Relaxed point defects in Ag2CdSiTe3Se (Cm)

Each is one defect in a periodic cell, named by the atoms that it adds and removes. Nearby atoms may have rearranged, and its site needn't be the most stable one. Unless it was free, the lattice is the bulk crystal's, which may come from another functional.

One Ag vacancy (Ag15Cd8Se8Si8Te24), relaxed in r2SCAN+rVV10:
63
Lattice="-8.6488 -8.7677 -0.0243 -8.6488 8.7677 -0.0243 25.784 0 -12.3427" pbc="T T T"
Ag 12.757 -2.316 -12.368
Ag 17.112 6.827 -12.259
Ag 17.043 -2.249 -12.224
Te 17.532 -4.667 -11.045
Te 13.093 0.04 -10.953
Te 21.746 0.005 -10.894
Se 8.268 0.234 -10.873
Te 17.458 4.41 -10.937
Se 12.69 -4.424 -10.797
Se 16.982 -0.035 -10.783
Se 12.694 4.374 -10.77
Cd 15.133 -4.437 -9.516
Cd 10.587 0.036 -9.499
Si 10.845 -4.369 -9.427
Si 6.513 0.001 -9.441
Si 15.123 -0.019 -9.42
Cd 19.33 0.011 -9.374
Si 10.804 4.381 -9.447
Cd 15.041 4.372 -9.389
Te 6.403 -6.797 -7.876
Te 2.033 -2.394 -7.904
Te 10.721 -2.341 -7.909
Te 6.393 -1.999 -7.879
Te 6.352 2.001 -7.881
Te 2.034 2.411 -7.885
Te 10.743 2.387 -7.87
Te 6.378 6.709 -7.945
Ag 4.215 -6.746 -6.176
Ag -0.167 -2.333 -6.215
Ag 8.547 -2.307 -6.191
Ag 4.18 -2.06 -6.205
Ag 4.173 2.087 -6.179
Ag 8.521 2.339 -6.237
Ag 4.212 6.714 -6.207
Ag -0.136 2.338 -6.148
Te 0.234 -0.018 -4.754
Te 4.558 -4.395 -4.743
Te 8.912 0.026 -4.739
Te 4.501 4.403 -4.693
Se -0.239 -4.395 -4.584
Se 4.113 0.009 -4.566
Se -0.217 4.421 -4.566
Se -4.482 -0.017 -4.543
Si -2.09 -4.358 -3.217
Cd 2.136 -4.391 -3.213
Si -6.373 -0.019 -3.226
Si 2.257 0.026 -3.195
Cd 6.487 0.023 -3.202
Si -2.079 4.375 -3.2
Cd -2.131 0.115 -3.109
Cd 2.112 4.288 -3.089
Te -10.827 -2.357 -1.711
Te -2.148 -2.359 -1.66
Te -6.563 -2.007 -1.665
Te -6.463 1.992 -1.686
Te -10.867 2.405 -1.696
Te -6.526 6.759 -1.702
Te -6.761 -6.854 -1.59
Te -1.889 2.48 -1.562
Ag -4.212 2.287 -0.133
Ag -13.157 2.351 -0.139
Ag -4.378 -2.318 -0.027
Ag -8.691 2.064 -0.036
